Relaxed structures from a DFT study of As on Ge's site in GeSi3 (P-4m2)

They can include metastable forms and reference structures, such as a clean host or a free molecule. Learned potentials proposed many of the starting structures, and made any amorphous part.

A periodic cell (AsGe11Si36, charge +1), relaxed in r2SCAN:
48
Lattice="-3.8855 -7.7711 -5.4926 3.8855 -7.7711 5.4926 -7.7711 3.8855 5.4926" pbc="T T T"
Si -5.842 -5.84 -2.749
Si -1.951 -11.649 -1.41
Si -5.826 -7.771 -1.402
Si -1.946 -7.775 -1.395
Si -5.83 -3.888 -1.422
Si -1.961 -3.897 -1.418
Ge -3.888 -11.649 0.001
Ge -3.89 -7.777 0.011
Ge -7.768 -3.892 0.012
Ge -3.897 -3.893 0.001
Si -0.004 -13.58 1.404
Si -3.886 -9.72 1.408
Si 0.003 -9.711 1.406
Si -7.763 -5.836 1.399
Si -3.885 -5.832 1.399
Si 0 -5.83 1.402
Si -3.894 -1.953 1.399
Si -0.001 -1.964 1.408
Si -7.764 -1.942 1.393
Si -5.842 -9.701 2.744
Si -1.941 -9.714 2.745
Si -9.7 -5.815 2.745
Si -5.823 -5.826 2.746
Si -1.942 -5.825 2.741
Si -9.703 -1.965 2.741
Si -5.832 -1.949 2.748
Si -1.956 -1.929 2.743
Si -5.804 -11.657 4.067
Si -5.812 -7.767 4.083
Si -1.93 -7.769 4.075
Si 1.916 -7.766 4.072
Si -5.826 -3.889 4.083
Si -1.931 -3.883 4.072
Si -5.823 -0.008 4.083
Ge -7.763 -7.761 5.474
Ge -3.871 -7.772 5.491
Ge -0.006 -7.77 5.519
Ge -7.764 -3.887 5.494
Ge -3.878 -3.879 5.479
Ge -7.776 -0.006 5.472
Ge -3.885 0.001 5.493
Si -3.884 -5.822 6.875
Si -0.008 -5.815 6.894
Si -3.886 -1.945 6.88
Si -5.814 -5.836 8.238
Si -1.96 -5.84 8.237
Si -5.818 -1.927 8.234
As -3.885 -3.886 10.979

A periodic cell (AsGe11Si36, charge -1), relaxed in r2SCAN:
48
Lattice="-3.8855 -7.7711 -5.4926 3.8855 -7.7711 5.4926 -7.7711 3.8855 5.4926" pbc="T T T"
Si -1.943 -9.707 -2.746
Si -5.846 -5.823 -2.74
Si -1.965 -11.648 -1.421
Si -5.845 -7.77 -1.418
Si -1.919 -7.769 -1.417
Si -5.819 -3.891 -1.416
Si -1.975 -3.898 -1.427
Ge -3.886 -11.648 0.016
Ge -0.016 -11.65 -0.012
Ge -3.875 -7.77 -0.006
As -11.595 -3.886 0.019
Ge -7.756 -3.884 0.014
Ge -3.888 -3.894 0.017
Ge -0.029 -3.892 -0.015
Si -0.027 -13.535 1.428
Si -3.888 -9.713 1.411
Si 0.006 -9.73 1.406
Si -7.78 -5.838 1.399
Si -3.89 -5.829 1.404
Si 0.003 -5.816 1.402
Si -3.901 -1.958 1.405
Si -0.028 -2.009 1.432
Si -7.781 -1.93 1.396
Si -5.836 -9.704 2.727
Si -1.934 -9.725 2.747
Si -5.828 -5.816 2.741
Si -1.937 -5.815 2.743
Si -9.713 -1.951 2.742
Si -5.837 -1.957 2.747
Si -1.964 -1.946 2.752
Si -5.759 -11.651 4.007
Si -5.852 -7.767 4.06
Si -1.928 -7.771 4.066
Si 1.961 -7.773 4.075
Si -5.793 -3.889 4.083
Si -1.925 -3.879 4.074
Si -5.862 -0.005 4.063
Ge -3.89 -7.774 5.469
Ge 0.025 -7.775 5.514
Ge -7.731 -3.889 5.507
Ge -3.852 -3.888 5.512
Ge -3.91 0.001 5.484
Si -3.897 -5.851 6.884
Si -0.013 -5.818 6.901
Si -3.896 -1.93 6.886
Si -5.811 -5.836 8.244
Si -1.958 -5.833 8.226
Si -5.814 -1.936 8.243

A periodic cell (AsGe11Si36, atomic moments summing to 0.2 μB), relaxed in r2SCAN:
48
Lattice="-3.8855 -7.7711 -5.4926 3.8855 -7.7711 5.4926 -7.7711 3.8855 5.4926" pbc="T T T"
Si -5.845 -5.829 -2.745
Si -1.954 -11.641 -1.415
Si -5.836 -7.766 -1.409
Si -1.932 -7.765 -1.405
Si -5.824 -3.886 -1.419
Si -1.967 -3.89 -1.422
Ge -3.886 -11.644 0.007
Ge -3.882 -7.767 0.001
As -11.627 -3.883 0.006
Ge -7.762 -3.883 0.01
Ge -3.892 -3.887 0.008
Ge -0.015 -3.884 -0.018
Si -0.015 -13.557 1.415
Si -3.885 -9.711 1.408
Si 0.004 -9.715 1.409
Si -7.771 -5.831 1.398
Si -3.887 -5.825 1.4
Si 0.001 -5.815 1.404
Si -0.016 -1.981 1.425
Si -7.772 -1.932 1.394
Si -3.898 -1.95 1.402
Si -5.836 -9.696 2.734
Si -1.939 -9.714 2.748
Si -9.705 -5.811 2.746
Si -5.825 -5.816 2.742
Si -1.94 -5.815 2.743
Si -9.707 -1.952 2.74
Si -5.834 -1.948 2.748
Si -1.962 -1.933 2.75
Si -5.782 -11.648 4.033
Si -5.83 -7.761 4.07
Si -1.928 -7.764 4.071
Si 1.937 -7.761 4.074
Si -5.811 -3.885 4.083
Si -1.93 -3.876 4.074
Si -5.841 -0.001 4.072
Ge -7.771 -7.758 5.479
Ge -3.879 -7.768 5.478
Ge 0.01 -7.766 5.517
Ge -7.748 -3.881 5.501
Ge -3.867 -3.878 5.496
Ge -3.897 0.006 5.489
Si -3.889 -5.832 6.879
Si -0.012 -5.81 6.897
Si -3.889 -1.933 6.884
Si -5.811 -5.831 8.24
Si -1.958 -5.832 8.231
Si -5.814 -1.923 8.239

A periodic cell (AsGe23Si72, atomic moments summing to 0.2 μB), relaxed in r2SCAN:
96
Lattice="7.7711 0 -10.9852 3.8855 11.6566 -5.4926 7.7711 3.8855 10.9852" pbc="T T T"
Si 9.719 7.775 -12.395
Si 9.711 11.659 -12.385
Si 13.601 11.66 -12.381
Ge 11.656 7.77 -10.988
Ge 11.655 11.654 -10.986
Si 7.767 1.975 -9.564
Si 7.772 5.827 -9.577
Si 11.657 5.832 -9.577
Si 7.771 9.72 -9.572
Si 11.655 9.717 -9.576
Si 15.542 13.611 -9.572
Si 9.724 1.924 -8.246
Si 9.714 5.821 -8.243
Si 9.712 9.709 -8.239
Si 13.599 9.71 -8.241
Si 13.6 13.597 -8.24
Si 5.834 3.886 -6.902
Si 9.705 3.882 -6.908
Si 5.834 7.766 -6.902
Si 9.714 7.77 -6.901
Si 13.597 7.772 -6.902
Si 5.854 11.661 -6.927
Si 9.7 11.657 -6.901
Si 13.59 11.659 -6.901
Ge 7.772 3.882 -5.495
Ge 11.652 3.88 -5.503
Ge 7.774 7.765 -5.498
Ge 11.658 7.768 -5.498
As 3.893 11.651 -5.494
Ge 7.765 11.654 -5.479
Ge 11.646 11.653 -5.496
Ge 15.533 11.652 -5.497
Si 3.885 1.944 -4.079
Si 7.77 1.946 -4.084
Si 3.891 5.838 -4.085
Si 7.771 5.83 -4.086
Si 11.655 5.827 -4.088
Si 3.883 9.688 -4.06
Si 7.778 9.709 -4.083
Si 11.655 9.716 -4.087
Si 15.541 9.715 -4.087
Si 11.658 13.603 -4.089
Si 15.536 13.599 -4.087
Si 9.716 5.823 -2.751
Si 13.605 5.837 -2.753
Si 13.598 9.715 -2.753
Si 5.827 1.939 -2.746
Si 5.83 5.828 -2.749
Si 5.841 9.723 -2.746
Si 9.719 9.71 -2.744
Si 9.721 13.597 -2.747
Si 13.597 13.597 -2.748
Si 17.469 13.605 -2.745
Si 1.951 3.897 -1.412
Si 5.831 3.889 -1.408
Si 9.719 3.888 -1.409
Si 13.58 3.894 -1.423
Si 5.822 7.777 -1.412
Si 9.709 7.769 -1.409
Si 13.589 7.78 -1.411
Si 9.713 11.659 -1.407
Si 13.598 11.66 -1.409
Ge 3.889 3.888 -0.005
Ge 7.775 3.886 -0.002
Ge 11.657 3.885 0.008
Ge 7.767 7.774 -0.007
Ge 11.65 7.772 -0.006
Ge 15.542 7.772 -0.026
Ge 11.657 11.65 -0.008
Ge 7.778 11.658 0.004
Ge 15.54 11.655 -0.008
Si 3.894 1.954 1.407
Si 7.77 5.835 1.404
Si 11.649 5.838 1.406
Si 7.77 9.719 1.409
Si 11.657 9.718 1.407
Si 11.653 13.6 1.397
Si 5.83 5.826 2.743
Si 9.71 5.826 2.745
Si 13.585 5.815 2.745
Si 9.715 9.707 2.741
Si 13.601 9.704 2.74
Si 9.724 13.588 2.745
Si 13.588 13.58 2.738
Si 5.825 3.889 4.084
Si 9.711 3.888 4.084
Si 9.714 7.773 4.084
Si 9.702 11.654 4.084
Ge 7.768 3.885 5.486
Ge 11.65 3.883 5.49
Ge 7.77 7.773 5.482
Ge 11.655 7.768 5.486
Ge 11.655 11.652 5.47
Si 7.768 5.836 6.891
Si 9.703 5.84 8.231
Si 9.716 9.717 8.229

A periodic cell (AsGe23Si72, charge +1), relaxed in r2SCAN:
96
Lattice="7.7711 0 -10.9852 3.8855 11.6566 -5.4926 7.7711 3.8855 10.9852" pbc="T T T"
Si 9.718 7.77 -12.39
Si 9.715 11.656 -12.378
Si 13.603 11.659 -12.376
Ge 11.654 7.773 -10.983
Ge 11.659 11.656 -10.98
Si 7.772 1.968 -9.567
Si 7.773 5.821 -9.582
Si 11.658 5.828 -9.584
Si 7.774 9.715 -9.58
Si 11.656 9.713 -9.581
Si 15.537 13.606 -9.58
Si 9.728 1.934 -8.235
Si 9.716 5.829 -8.243
Si 9.715 9.707 -8.236
Si 13.598 9.713 -8.24
Si 13.598 13.597 -8.236
Si 5.833 3.884 -6.899
Si 9.703 3.889 -6.901
Si 5.838 7.763 -6.897
Si 9.718 7.765 -6.892
Si 13.599 7.771 -6.897
Si 5.853 11.658 -6.913
Si 9.709 11.656 -6.905
Si 13.589 11.653 -6.898
Ge 7.769 3.88 -5.49
Ge 11.654 3.882 -5.502
Ge 7.776 7.765 -5.491
Ge 11.662 7.769 -5.489
Ge 7.776 11.656 -5.479
Ge 11.648 11.656 -5.493
Ge 15.531 11.653 -5.496
Si 3.889 1.938 -4.089
Si 7.77 1.941 -4.087
Si 3.888 5.831 -4.09
Si 7.774 5.823 -4.09
Si 11.651 5.818 -4.092
Si 3.885 9.691 -4.075
Si 7.776 9.706 -4.091
Si 11.655 9.713 -4.093
Si 15.54 9.712 -4.093
Si 11.656 13.598 -4.093
Si 15.535 13.591 -4.092
Si 5.831 5.829 -2.751
Si 13.606 5.841 -2.753
Si 13.598 9.719 -2.752
Si 5.828 1.947 -2.744
Si 9.715 5.83 -2.745
Si 5.842 9.726 -2.742
Si 9.717 9.715 -2.747
Si 9.718 13.597 -2.745
Si 13.595 13.599 -2.746
Si 17.469 13.61 -2.743
Si 1.955 3.894 -1.404
Si 5.835 3.889 -1.403
Si 9.718 3.885 -1.409
Si 13.576 3.885 -1.422
Si 5.818 7.769 -1.408
Si 9.71 7.773 -1.406
Si 13.588 7.778 -1.407
Si 9.715 11.655 -1.404
Si 13.596 11.657 -1.405
As -0.001 0.002 -0.001
Ge 3.894 3.887 0.001
Ge 7.778 3.886 0.002
Ge 11.653 3.884 0.014
Ge 7.766 7.775 -0.007
Ge 11.65 7.771 -0.001
Ge 15.541 7.773 -0.024
Ge 7.781 11.658 0.008
Ge 11.656 11.654 -0.001
Ge 15.537 11.655 -0.002
Si 3.892 1.947 1.403
Si 7.766 5.831 1.396
Si 11.648 5.832 1.402
Si 7.768 9.711 1.402
Si 11.652 9.712 1.4
Si 11.655 13.6 1.394
Si 5.828 5.831 2.744
Si 9.706 5.831 2.744
Si 13.584 5.816 2.747
Si 9.711 9.711 2.743
Si 13.596 9.71 2.739
Si 9.721 13.585 2.742
Si 13.589 13.585 2.742
Si 5.825 3.886 4.082
Si 9.708 3.886 4.084
Si 9.71 7.771 4.087
Si 9.703 11.65 4.09
Ge 7.766 3.885 5.485
Ge 11.647 3.884 5.49
Ge 7.769 7.771 5.491
Ge 11.652 7.77 5.488
Ge 11.656 11.654 5.473
Si 7.77 5.824 6.886
Si 9.705 5.845 8.234
Si 9.712 9.718 8.231

A periodic cell (AsGe11Si36, charge +1), relaxed in HSE06:
48
Lattice="-3.8855 -7.7711 -5.4926 3.8855 -7.7711 5.4926 -7.7711 3.8855 5.4926" pbc="T T T"
Si -5.842 -5.84 -2.749
Si -1.951 -11.649 -1.41
Si -5.826 -7.771 -1.402
Si -1.946 -7.775 -1.395
Si -5.83 -3.888 -1.422
Si -1.961 -3.897 -1.418
Ge -3.888 -11.649 0.001
Ge -3.89 -7.777 0.011
Ge -7.768 -3.892 0.012
Ge -3.897 -3.893 0.001
Si -0.004 -13.58 1.404
Si -3.886 -9.72 1.408
Si 0.003 -9.711 1.406
Si -7.763 -5.836 1.399
Si -3.885 -5.832 1.399
Si 0 -5.83 1.402
Si -3.894 -1.953 1.399
Si -0.001 -1.964 1.408
Si -7.764 -1.942 1.393
Si -5.842 -9.701 2.744
Si -1.941 -9.714 2.745
Si -9.7 -5.815 2.745
Si -5.823 -5.826 2.746
Si -1.942 -5.825 2.741
Si -9.703 -1.965 2.741
Si -5.832 -1.949 2.748
Si -1.956 -1.929 2.743
Si -5.804 -11.657 4.067
Si -5.812 -7.767 4.083
Si -1.93 -7.769 4.075
Si 1.916 -7.766 4.072
Si -5.826 -3.889 4.083
Si -1.931 -3.883 4.072
Si -5.823 -0.008 4.083
Ge -7.763 -7.761 5.474
Ge -3.871 -7.772 5.491
Ge -0.006 -7.77 5.519
Ge -7.764 -3.887 5.494
Ge -3.878 -3.879 5.479
Ge -7.776 -0.006 5.472
Ge -3.885 0.001 5.493
Si -3.884 -5.822 6.875
Si -0.008 -5.815 6.894
Si -3.886 -1.945 6.88
Si -5.814 -5.836 8.238
Si -1.96 -5.84 8.237
Si -5.818 -1.927 8.234
As -3.885 -3.886 10.979

A periodic cell (AsGe11Si36, net moment 1 μB), relaxed in HSE06:
48
Lattice="-3.8855 -7.7711 -5.4926 3.8855 -7.7711 5.4926 -7.7711 3.8855 5.4926" pbc="T T T"
Si -5.845 -5.829 -2.745
Si -1.954 -11.641 -1.415
Si -5.836 -7.766 -1.409
Si -1.932 -7.765 -1.405
Si -5.824 -3.886 -1.419
Si -1.967 -3.89 -1.422
Ge -3.886 -11.644 0.007
Ge -3.882 -7.767 0.001
As -11.627 -3.883 0.006
Ge -7.762 -3.883 0.01
Ge -3.892 -3.887 0.008
Ge -0.015 -3.884 -0.018
Si -0.015 -13.557 1.415
Si -3.885 -9.711 1.408
Si 0.004 -9.715 1.409
Si -7.771 -5.831 1.398
Si -3.887 -5.825 1.4
Si 0.001 -5.815 1.404
Si -0.016 -1.981 1.425
Si -7.772 -1.932 1.394
Si -3.898 -1.95 1.402
Si -5.836 -9.696 2.734
Si -1.939 -9.714 2.748
Si -9.705 -5.811 2.746
Si -5.825 -5.816 2.742
Si -1.94 -5.815 2.743
Si -9.707 -1.952 2.74
Si -5.834 -1.948 2.748
Si -1.962 -1.933 2.75
Si -5.782 -11.648 4.033
Si -5.83 -7.761 4.07
Si -1.928 -7.764 4.071
Si 1.937 -7.761 4.074
Si -5.811 -3.885 4.083
Si -1.93 -3.876 4.074
Si -5.841 -0.001 4.072
Ge -7.771 -7.758 5.479
Ge -3.879 -7.768 5.478
Ge 0.01 -7.766 5.517
Ge -7.748 -3.881 5.501
Ge -3.867 -3.878 5.496
Ge -3.897 0.006 5.489
Si -3.889 -5.832 6.879
Si -0.012 -5.81 6.897
Si -3.889 -1.933 6.884
Si -5.811 -5.831 8.24
Si -1.958 -5.832 8.231
Si -5.814 -1.923 8.239

A periodic cell (AsGe11Si36, charge -1), relaxed in HSE06:
48
Lattice="-3.8855 -7.7711 -5.4926 3.8855 -7.7711 5.4926 -7.7711 3.8855 5.4926" pbc="T T T"
Si -1.943 -9.707 -2.746
Si -5.846 -5.823 -2.74
Si -1.965 -11.648 -1.421
Si -5.845 -7.77 -1.418
Si -1.919 -7.769 -1.417
Si -5.819 -3.891 -1.416
Si -1.975 -3.898 -1.427
Ge -3.886 -11.648 0.016
Ge -0.016 -11.65 -0.012
Ge -3.875 -7.77 -0.006
As -11.595 -3.886 0.019
Ge -7.756 -3.884 0.014
Ge -3.888 -3.894 0.017
Ge -0.029 -3.892 -0.015
Si -0.027 -13.535 1.428
Si -3.888 -9.713 1.411
Si 0.006 -9.73 1.406
Si -7.78 -5.838 1.399
Si -3.89 -5.829 1.404
Si 0.003 -5.816 1.402
Si -3.901 -1.958 1.405
Si -0.028 -2.009 1.432
Si -7.781 -1.93 1.396
Si -5.836 -9.704 2.727
Si -1.934 -9.725 2.747
Si -5.828 -5.816 2.741
Si -1.937 -5.815 2.743
Si -9.713 -1.951 2.742
Si -5.837 -1.957 2.747
Si -1.964 -1.946 2.752
Si -5.759 -11.651 4.007
Si -5.852 -7.767 4.06
Si -1.928 -7.771 4.066
Si 1.961 -7.773 4.075
Si -5.793 -3.889 4.083
Si -1.925 -3.879 4.074
Si -5.862 -0.005 4.063
Ge -3.89 -7.774 5.469
Ge 0.025 -7.775 5.514
Ge -7.731 -3.889 5.507
Ge -3.852 -3.888 5.512
Ge -3.91 0.001 5.484
Si -3.897 -5.851 6.884
Si -0.013 -5.818 6.901
Si -3.896 -1.93 6.886
Si -5.811 -5.836 8.244
Si -1.958 -5.833 8.226
Si -5.814 -1.936 8.243

A periodic cell (AsGe11Si36, charge +1), relaxed in DD-RSH-CAM:
48
Lattice="-3.8855 -7.7711 -5.4926 3.8855 -7.7711 5.4926 -7.7711 3.8855 5.4926" pbc="T T T"
Si -5.842 -5.84 -2.749
Si -1.951 -11.649 -1.41
Si -5.826 -7.771 -1.402
Si -1.946 -7.775 -1.395
Si -5.83 -3.888 -1.422
Si -1.961 -3.897 -1.418
Ge -3.888 -11.649 0.001
Ge -3.89 -7.777 0.011
Ge -7.768 -3.892 0.012
Ge -3.897 -3.893 0.001
Si -0.004 -13.58 1.404
Si -3.886 -9.72 1.408
Si 0.003 -9.711 1.406
Si -7.763 -5.836 1.399
Si -3.885 -5.832 1.399
Si 0 -5.83 1.402
Si -3.894 -1.953 1.399
Si -0.001 -1.964 1.408
Si -7.764 -1.942 1.393
Si -5.842 -9.701 2.744
Si -1.941 -9.714 2.745
Si -9.7 -5.815 2.745
Si -5.823 -5.826 2.746
Si -1.942 -5.825 2.741
Si -9.703 -1.965 2.741
Si -5.832 -1.949 2.748
Si -1.956 -1.929 2.743
Si -5.804 -11.657 4.067
Si -5.812 -7.767 4.083
Si -1.93 -7.769 4.075
Si 1.916 -7.766 4.072
Si -5.826 -3.889 4.083
Si -1.931 -3.883 4.072
Si -5.823 -0.008 4.083
Ge -7.763 -7.761 5.474
Ge -3.871 -7.772 5.491
Ge -0.006 -7.77 5.519
Ge -7.764 -3.887 5.494
Ge -3.878 -3.879 5.479
Ge -7.776 -0.006 5.472
Ge -3.885 0.001 5.493
Si -3.884 -5.822 6.875
Si -0.008 -5.815 6.894
Si -3.886 -1.945 6.88
Si -5.814 -5.836 8.238
Si -1.96 -5.84 8.237
Si -5.818 -1.927 8.234
As -3.885 -3.886 10.979

A periodic cell (AsGe11Si36, net moment 1 μB), relaxed in DD-RSH-CAM:
48
Lattice="-3.8855 -7.7711 -5.4926 3.8855 -7.7711 5.4926 -7.7711 3.8855 5.4926" pbc="T T T"
Si -5.845 -5.829 -2.745
Si -1.954 -11.641 -1.415
Si -5.836 -7.766 -1.409
Si -1.932 -7.765 -1.405
Si -5.824 -3.886 -1.419
Si -1.967 -3.89 -1.422
Ge -3.886 -11.644 0.007
Ge -3.882 -7.767 0.001
As -11.627 -3.883 0.006
Ge -7.762 -3.883 0.01
Ge -3.892 -3.887 0.008
Ge -0.015 -3.884 -0.018
Si -0.015 -13.557 1.415
Si -3.885 -9.711 1.408
Si 0.004 -9.715 1.409
Si -7.771 -5.831 1.398
Si -3.887 -5.825 1.4
Si 0.001 -5.815 1.404
Si -0.016 -1.981 1.425
Si -7.772 -1.932 1.394
Si -3.898 -1.95 1.402
Si -5.836 -9.696 2.734
Si -1.939 -9.714 2.748
Si -9.705 -5.811 2.746
Si -5.825 -5.816 2.742
Si -1.94 -5.815 2.743
Si -9.707 -1.952 2.74
Si -5.834 -1.948 2.748
Si -1.962 -1.933 2.75
Si -5.782 -11.648 4.033
Si -5.83 -7.761 4.07
Si -1.928 -7.764 4.071
Si 1.937 -7.761 4.074
Si -5.811 -3.885 4.083
Si -1.93 -3.876 4.074
Si -5.841 -0.001 4.072
Ge -7.771 -7.758 5.479
Ge -3.879 -7.768 5.478
Ge 0.01 -7.766 5.517
Ge -7.748 -3.881 5.501
Ge -3.867 -3.878 5.496
Ge -3.897 0.006 5.489
Si -3.889 -5.832 6.879
Si -0.012 -5.81 6.897
Si -3.889 -1.933 6.884
Si -5.811 -5.831 8.24
Si -1.958 -5.832 8.231
Si -5.814 -1.923 8.239

A periodic cell (AsGe11Si36, charge -1), relaxed in DD-RSH-CAM:
48
Lattice="-3.8855 -7.7711 -5.4926 3.8855 -7.7711 5.4926 -7.7711 3.8855 5.4926" pbc="T T T"
Si -1.943 -9.707 -2.746
Si -5.846 -5.823 -2.74
Si -1.965 -11.648 -1.421
Si -5.845 -7.77 -1.418
Si -1.919 -7.769 -1.417
Si -5.819 -3.891 -1.416
Si -1.975 -3.898 -1.427
Ge -3.886 -11.648 0.016
Ge -0.016 -11.65 -0.012
Ge -3.875 -7.77 -0.006
As -11.595 -3.886 0.019
Ge -7.756 -3.884 0.014
Ge -3.888 -3.894 0.017
Ge -0.029 -3.892 -0.015
Si -0.027 -13.535 1.428
Si -3.888 -9.713 1.411
Si 0.006 -9.73 1.406
Si -7.78 -5.838 1.399
Si -3.89 -5.829 1.404
Si 0.003 -5.816 1.402
Si -3.901 -1.958 1.405
Si -0.028 -2.009 1.432
Si -7.781 -1.93 1.396
Si -5.836 -9.704 2.727
Si -1.934 -9.725 2.747
Si -5.828 -5.816 2.741
Si -1.937 -5.815 2.743
Si -9.713 -1.951 2.742
Si -5.837 -1.957 2.747
Si -1.964 -1.946 2.752
Si -5.759 -11.651 4.007
Si -5.852 -7.767 4.06
Si -1.928 -7.771 4.066
Si 1.961 -7.773 4.075
Si -5.793 -3.889 4.083
Si -1.925 -3.879 4.074
Si -5.862 -0.005 4.063
Ge -3.89 -7.774 5.469
Ge 0.025 -7.775 5.514
Ge -7.731 -3.889 5.507
Ge -3.852 -3.888 5.512
Ge -3.91 0.001 5.484
Si -3.897 -5.851 6.884
Si -0.013 -5.818 6.901
Si -3.896 -1.93 6.886
Si -5.811 -5.836 8.244
Si -1.958 -5.833 8.226
Si -5.814 -1.936 8.243
